Relaxed structures: P63/mmc MoSe2(0001) on P63mc ZnO(11-20)

6 cells of MoSe2(0001) on 2 of ZnO(11-20), with [1-100] along [1-100]; the film is strained by +4.8% and −2.4% in the plane and +0.0% along its normal. The learned potential PET-MAD placed the film on the substrate, for up to three pairs of terminations. DFT then relaxed up to 6 Å on each side of the interface, with the rest of the substrate held and the rest of the film rigid, and the same atoms of each slab alone.

The interface (24 Mo, 56 O, 48 Se and 56 Zn atoms), relaxed in r2SCAN+rVV10:
184
Lattice="0 5.5981 0 -10.4037 0 0 0 0 60.48" pbc="T T F"
O -7.161 0.98 6.85
O -1.96 0.98 6.85
O -9.762 4.628 6.853
O -4.56 4.628 6.853
Zn -5.339 0.711 7.096
Zn -0.137 0.711 7.096
Zn -7.939 4.895 7.098
Zn -2.737 4.895 7.098
Zn -7.803 1.911 8.421
Zn -2.601 1.911 8.421
Zn -5.202 3.692 8.419
Zn 0 3.692 8.419
O -9.773 1.843 8.472
O -4.571 1.843 8.472
O -7.171 3.761 8.471
O -1.97 3.761 8.471
O -7.186 0.95 10.068
Zn -5.211 0.916 10.102
O -1.984 0.95 10.068
Zn -0.009 0.916 10.102
O -9.786 4.651 10.069
Zn -7.811 4.683 10.104
O -4.584 4.651 10.069
Zn -2.61 4.683 10.104
O -9.776 1.866 11.691
Zn -7.801 1.866 11.691
O -4.574 1.866 11.691
Zn -2.599 1.866 11.691
Zn -10.402 3.732 11.691
O -7.175 3.732 11.691
Zn -5.2 3.732 11.691
O -1.974 3.732 11.691
Zn -10.402 0.933 13.307
O -7.175 0.933 13.307
Zn -5.2 0.933 13.307
O -1.974 0.933 13.307
O -9.776 4.665 13.307
Zn -7.801 4.665 13.307
O -4.574 4.665 13.307
Zn -2.599 4.665 13.307
O -9.776 1.866 14.923
Zn -7.801 1.866 14.923
O -4.574 1.866 14.923
Zn -2.599 1.866 14.923
Zn -10.402 3.732 14.923
O -7.175 3.732 14.923
Zn -5.2 3.732 14.923
O -1.974 3.732 14.923
Zn -10.402 0.933 16.539
O -7.175 0.933 16.539
Zn -5.2 0.933 16.539
O -1.974 0.933 16.539
O -9.776 4.665 16.539
Zn -7.801 4.665 16.539
O -4.574 4.665 16.539
Zn -2.599 4.665 16.539
O -9.776 1.866 18.155
Zn -7.801 1.866 18.155
O -4.574 1.866 18.155
Zn -2.599 1.866 18.155
Zn -10.402 3.732 18.155
O -7.175 3.732 18.155
Zn -5.2 3.732 18.155
O -1.974 3.732 18.155
Zn -10.402 0.933 19.771
O -7.175 0.933 19.771
Zn -5.2 0.933 19.771
O -1.974 0.933 19.771
O -9.776 4.665 19.771
Zn -7.801 4.665 19.771
O -4.574 4.665 19.771
Zn -2.599 4.665 19.771
O -9.776 1.866 21.387
Zn -7.801 1.866 21.387
O -4.574 1.866 21.387
Zn -2.599 1.866 21.387
Zn -10.402 3.732 21.387
O -7.175 3.732 21.387
Zn -5.2 3.732 21.387
O -1.974 3.732 21.387
Zn -10.395 0.924 23.001
O -7.176 0.927 22.997
Zn -5.203 0.931 23
O -1.966 0.932 22.994
O -9.776 4.655 23.005
Zn -7.802 4.661 23.001
O -4.572 4.666 22.999
Zn -2.597 4.668 23
O -9.777 1.837 24.627
Zn -7.802 1.868 24.598
O -4.579 1.853 24.618
Zn -2.607 1.878 24.583
O -7.169 3.73 24.608
Zn -5.195 3.721 24.596
O -1.984 3.743 24.618
Zn -0.011 3.699 24.596
O -7.157 0.925 26.222
O -1.98 0.952 26.216
O -9.778 4.619 26.225
O -4.567 4.644 26.241
Zn -7.816 4.681 26.231
Zn -5.185 0.902 26.263
Zn -0.013 0.871 26.255
Zn -2.588 4.694 26.267
Zn -2.697 2.083 27.617
Zn -5.367 3.548 27.626
Zn -7.931 1.977 27.652
Zn -0.043 3.525 27.687
O -9.777 1.76 27.841
O -4.545 1.869 27.815
O -7.223 3.723 27.799
O -1.897 3.771 27.813
Se -8.008 0.523 30.53
Se -1.138 0.524 30.534
Se -9.785 3.34 30.542
Se -4.569 0.512 30.584
Se -6.255 3.312 30.595
Se -2.878 3.31 30.591
Mo -8.034 2.418 32.177
Mo -4.568 2.394 32.249
Mo -1.114 2.414 32.185
Mo -9.778 5.233 32.167
Mo -6.299 5.21 32.217
Mo -2.842 5.205 32.219
Se -8.054 0.53 33.823
Se -1.091 0.526 33.83
Se -9.773 3.334 33.807
Se -4.572 0.497 33.879
Se -6.325 3.312 33.859
Se -2.82 3.311 33.866
Se -8.042 2.459 37.075
Se -4.574 2.459 37.075
Se -1.106 2.459 37.075
Se -9.776 5.258 37.075
Se -6.308 5.258 37.075
Se -2.84 5.258 37.075
Mo -8.042 0.568 38.722
Mo -4.574 0.568 38.722
Mo -1.106 0.568 38.722
Mo -9.776 3.367 38.722
Mo -6.308 3.367 38.722
Mo -2.84 3.367 38.722
Se -8.042 2.459 40.37
Se -4.574 2.459 40.37
Se -1.106 2.459 40.37
Se -9.776 5.258 40.37
Se -6.308 5.258 40.37
Se -2.84 5.258 40.37
Se -8.035 0.58 43.637
Se -4.567 0.58 43.637
Se -1.099 0.58 43.637
Se -9.769 3.379 43.637
Se -6.301 3.379 43.637
Se -2.833 3.379 43.637
Mo -8.035 2.471 45.284
Mo -4.567 2.471 45.284
Mo -1.1 2.471 45.284
Mo -9.769 5.27 45.284
Mo -6.301 5.27 45.284
Mo -2.834 5.27 45.284
Se -8.036 0.58 46.932
Se -4.568 0.58 46.932
Se -1.1 0.58 46.932
Se -9.77 3.379 46.932
Se -6.302 3.379 46.932
Se -2.834 3.379 46.932
Se -8.036 2.466 50.243
Se -4.568 2.466 50.243
Se -1.1 2.466 50.243
Se -9.77 5.265 50.243
Se -6.302 5.265 50.243
Se -2.834 5.265 50.243
Mo -8.035 0.573 51.881
Mo -4.567 0.573 51.881
Mo -1.099 0.573 51.881
Mo -9.769 3.373 51.881
Mo -6.301 3.373 51.881
Mo -2.833 3.373 51.881
Se -8.033 2.467 53.523
Se -4.565 2.467 53.523
Se -1.097 2.467 53.523
Se -9.767 5.266 53.523
Se -6.299 5.266 53.523
Se -2.832 5.266 53.523

The strained slab of P63/mmc MoSe2(0001) alone (24 Mo and 48 Se atoms), relaxed in r2SCAN+rVV10:
72
Lattice="0 5.5981 0 -10.4037 0 0 0 0 38.4" pbc="T T F"
Se -8.056 0.487 7.705
Se -4.588 0.488 7.705
Se -1.12 0.487 7.704
Se -9.79 3.287 7.705
Se -6.322 3.287 7.705
Se -2.854 3.287 7.705
Mo -8.056 2.38 9.345
Mo -4.588 2.38 9.345
Mo -1.12 2.38 9.345
Mo -9.79 5.179 9.345
Mo -6.322 5.179 9.345
Mo -2.854 5.179 9.345
Se -8.056 0.487 10.988
Se -4.588 0.487 10.988
Se -1.12 0.487 10.988
Se -9.79 3.286 10.988
Se -6.322 3.286 10.988
Se -2.854 3.286 10.988
Se -8.056 2.382 14.281
Se -4.588 2.382 14.281
Se -1.12 2.382 14.281
Se -9.79 5.181 14.281
Se -6.322 5.181 14.281
Se -2.854 5.181 14.281
Mo -8.056 0.491 15.929
Mo -4.588 0.491 15.929
Mo -1.12 0.491 15.929
Mo -9.79 3.29 15.929
Mo -6.322 3.29 15.929
Mo -2.854 3.29 15.929
Se -8.056 2.382 17.576
Se -4.588 2.382 17.576
Se -1.12 2.382 17.576
Se -9.79 5.181 17.576
Se -6.322 5.181 17.576
Se -2.854 5.181 17.576
Se -8.049 0.503 20.844
Se -4.581 0.503 20.844
Se -1.113 0.503 20.844
Se -9.783 3.302 20.844
Se -6.315 3.302 20.844
Se -2.847 3.302 20.844
Mo -8.049 2.394 22.491
Mo -4.581 2.394 22.491
Mo -1.113 2.394 22.491
Mo -9.783 5.193 22.491
Mo -6.315 5.193 22.491
Mo -2.847 5.193 22.491
Se -8.049 0.503 24.138
Se -4.582 0.503 24.138
Se -1.114 0.503 24.138
Se -9.783 3.302 24.138
Se -6.316 3.302 24.138
Se -2.848 3.302 24.138
Se -8.05 2.389 27.45
Se -4.582 2.389 27.45
Se -1.114 2.389 27.45
Se -9.784 5.188 27.45
Se -6.316 5.188 27.45
Se -2.848 5.188 27.45
Mo -8.049 0.496 29.087
Mo -4.581 0.496 29.087
Mo -1.113 0.496 29.087
Mo -9.783 3.296 29.087
Mo -6.315 3.296 29.087
Mo -2.847 3.296 29.087
Se -8.047 2.39 30.729
Se -4.579 2.39 30.729
Se -1.111 2.39 30.729
Se -9.781 5.189 30.729
Se -6.313 5.189 30.729
Se -2.845 5.189 30.729
